Relaxed surfaces of CsMnN2 (Cmce)

Miller indices refer to the conventional cell with roughly a = 5.8 Å, b = 13.0 Å, c = 8.0 Å. A slab's termination, or an adsorbate's site, needn't be the most stable one. Unless it was free, the lattice is the bulk crystal's, which may come from another functional.

A (010) slab (8 Cs, 8 Mn and 16 N atoms), relaxed in r2SCAN:
32
Lattice="5.7878 0 0 0 8.0558 0 0 0 27.1499" pbc="T T F"
Cs 0 0.416 8.202
Cs 2.894 3.612 8.202
N 2.894 0.528 9.134
N 0 3.5 9.134
N 1.447 6.042 9.492
N 4.341 6.042 9.492
Mn 0 5.138 9.85
Mn 2.894 6.946 9.85
Mn 2.894 1.126 10.798
Mn 0 2.902 10.798
N 1.447 2.014 11.188
N 4.341 2.014 11.188
N 0 4.536 11.512
N 2.894 7.548 11.512
Cs 2.894 4.535 12.462
Cs 0 7.548 12.462
Cs 2.894 0.507 14.688
Cs 0 3.52 14.688
N 0 0.508 15.638
N 2.894 3.52 15.638
N 1.447 6.042 15.962
N 4.341 6.042 15.962
Mn 2.894 5.154 16.352
Mn 0 6.93 16.352
Mn 0 1.11 17.3
Mn 2.894 2.918 17.3
N 1.447 2.014 17.658
N 4.341 2.014 17.658
N 2.894 4.556 18.016
N 0 7.528 18.016
Cs 0 4.444 18.949
Cs 2.894 7.64 18.949

A (010) slab with Cs4 beyond the crystal's formula (12 Cs, 8 Mn and 16 N atoms), relaxed in r2SCAN:
36
Lattice="5.7878 0 0 0 8.0558 0 0 0 31.6374" pbc="T T F"
Cs 2.894 4.342 8.44
Cs 0 7.741 8.44
Cs 2.894 0.518 10.729
Cs 0 3.51 10.729
N 0 0.515 11.339
N 2.894 3.513 11.339
N 1.447 6.042 11.58
N 4.341 6.042 11.58
Mn 2.894 5.154 12.021
Mn 0 6.93 12.021
Mn 0 1.098 13.055
Mn 2.894 2.93 13.055
N 1.447 2.014 13.411
N 4.341 2.014 13.411
N 2.894 4.578 13.714
N 0 7.506 13.714
Cs 0 4.535 14.722
Cs 2.894 7.549 14.722
Cs 0 0.507 16.918
Cs 2.894 3.521 16.918
N 2.894 0.55 17.925
N 0 3.478 17.925
N 1.447 6.042 18.228
N 4.341 6.042 18.228
Mn 0 5.126 18.585
Mn 2.894 6.958 18.585
Mn 2.894 1.126 19.618
Mn 0 2.902 19.618
N 1.447 2.014 20.06
N 4.341 2.014 20.06
N 0 4.543 20.301
N 2.894 7.541 20.301
Cs 2.894 4.546 20.911
Cs 0 7.538 20.911
Cs 2.894 0.314 23.199
Cs 0 3.714 23.199

A (010) slab with Cs10 beyond the crystal's formula (26 Cs, 16 Mn and 32 N atoms), relaxed in r2SCAN:
74
Lattice="5.7878 0 0 0 16.1116 0 0 0 40.1636" pbc="T T F"
Cs 0 10.097 9.041
Cs 2.894 3.984 12.439
Cs 0 15.728 12.627
Cs 2.894 12.576 12.844
Cs 0 7.28 12.996
Cs 2.894 0.504 14.953
Cs 0 3.536 14.957
Cs 2.894 8.606 14.983
Cs 0 11.518 14.981
N 0 0.492 15.532
N 2.894 3.539 15.538
N 2.894 11.55 15.645
N 0 8.579 15.681
N 1.45 14.078 15.812
N 4.338 14.078 15.812
N 1.44 6.066 15.869
N 4.348 6.066 15.869
Mn 0 14.969 16.235
Mn 2.894 5.167 16.253
Mn 2.894 13.2 16.3
Mn 0 6.942 16.367
Mn 0 1.091 17.243
Mn 2.894 2.933 17.251
Mn 0 9.164 17.391
Mn 2.894 10.988 17.366
N 1.446 2.011 17.591
N 4.342 2.011 17.591
N 1.447 10.078 17.743
N 4.34 10.078 17.743
N 2.894 4.564 17.94
N 0 15.564 17.921
N 2.894 12.65 17.997
N 0 7.51 18.056
Cs 2.894 15.63 18.945
Cs 0 4.489 18.965
Cs 2.894 7.53 19.019
Cs 0 12.625 19.001
Cs 0 0.521 21.149
Cs 2.894 3.562 21.203
Cs 0 8.534 21.222
Cs 2.894 11.539 21.166
N 2.894 0.542 22.111
N 0 3.487 22.227
N 2.894 8.599 22.246
N 0 11.513 22.171
N 1.446 14.086 22.425
N 4.341 14.086 22.425
N 1.448 6.041 22.575
N 4.34 6.041 22.575
Mn 0 13.175 22.802
Mn 2.894 14.999 22.776
Mn 0 5.119 22.916
Mn 2.894 6.96 22.923
Mn 2.894 1.109 23.801
Mn 0 2.885 23.914
Mn 2.894 9.194 23.932
Mn 0 10.963 23.868
N 1.454 1.986 24.298
N 4.334 1.986 24.298
N 1.444 10.085 24.355
N 4.343 10.085 24.355
N 0 12.613 24.522
N 2.894 15.584 24.486
N 0 4.513 24.629
N 2.894 7.559 24.635
Cs 2.894 4.516 25.211
Cs 0 7.547 25.213
Cs 2.894 12.645 25.186
Cs 0 15.558 25.185
Cs 2.894 0.769 27.173
Cs 0 11.592 27.325
Cs 2.894 8.441 27.535
Cs 0 4.069 27.73
Cs 2.894 14.072 31.128

A (010) slab with Cs12 beyond the crystal's formula (28 Cs, 16 Mn and 32 N atoms), relaxed in r2SCAN:
76
Lattice="5.7878 0 0 0 16.1116 0 0 0 40.1636" pbc="T T F"
Cs 0 6.648 8.165
Cs 2.894 1.637 8.678
Cs 2.894 12.001 12.366
Cs 2.894 4.348 12.697
Cs 0 7.483 12.899
Cs 0 15.449 12.905
Cs 2.894 0.666 14.957
Cs 0 3.622 14.987
Cs 2.894 8.711 14.973
Cs 0 11.723 14.951
N 2.894 11.718 15.547
N 0 0.658 15.638
N 2.894 3.645 15.614
N 0 8.696 15.599
N 1.444 6.177 15.84
N 4.344 6.177 15.84
N 1.44 14.254 15.852
N 4.347 14.254 15.852
Mn 2.894 13.355 16.239
Mn 2.894 5.292 16.282
Mn 0 7.064 16.309
Mn 0 15.135 16.331
Mn 0 1.247 17.347
Mn 2.894 3.076 17.334
Mn 0 9.301 17.302
Mn 2.894 11.134 17.27
N 1.447 10.218 17.637
N 4.341 10.218 17.637
N 1.446 2.163 17.7
N 4.342 2.163 17.7
N 2.894 12.774 17.933
N 2.894 4.73 17.979
N 0 7.659 17.99
N 0 15.712 18.018
Cs 0 4.682 18.995
Cs 2.894 7.71 18.986
Cs 0 12.719 18.96
Cs 2.894 15.732 18.99
Cs 0 0.67 21.173
Cs 2.894 3.685 21.192
Cs 0 8.697 21.198
Cs 2.894 11.722 21.168
N 0 11.698 22.135
N 2.894 0.716 22.197
N 0 3.64 22.186
N 2.894 8.754 22.222
N 1.447 6.199 22.53
N 4.341 6.199 22.53
N 1.446 14.261 22.465
N 4.341 14.261 22.465
Mn 0 13.345 22.811
Mn 2.894 15.173 22.838
Mn 0 5.283 22.87
Mn 2.894 7.116 22.891
Mn 0 11.12 23.822
Mn 2.894 1.276 23.896
Mn 0 3.048 23.868
Mn 2.894 9.339 23.915
N 1.444 2.161 24.338
N 4.344 2.161 24.338
N 1.44 10.238 24.299
N 4.348 10.238 24.299
N 0 12.752 24.519
N 0 4.682 24.574
N 2.894 7.705 24.613
N 2.894 15.738 24.559
Cs 2.894 4.698 25.198
Cs 0 7.712 25.211
Cs 2.894 12.758 25.203
Cs 0 15.713 25.183
Cs 0 11.425 27.247
Cs 0 3.47 27.279
Cs 2.894 0.323 27.478
Cs 2.894 7.981 27.802
Cs 2.894 13.651 31.47
Cs 0 2.539 32.021
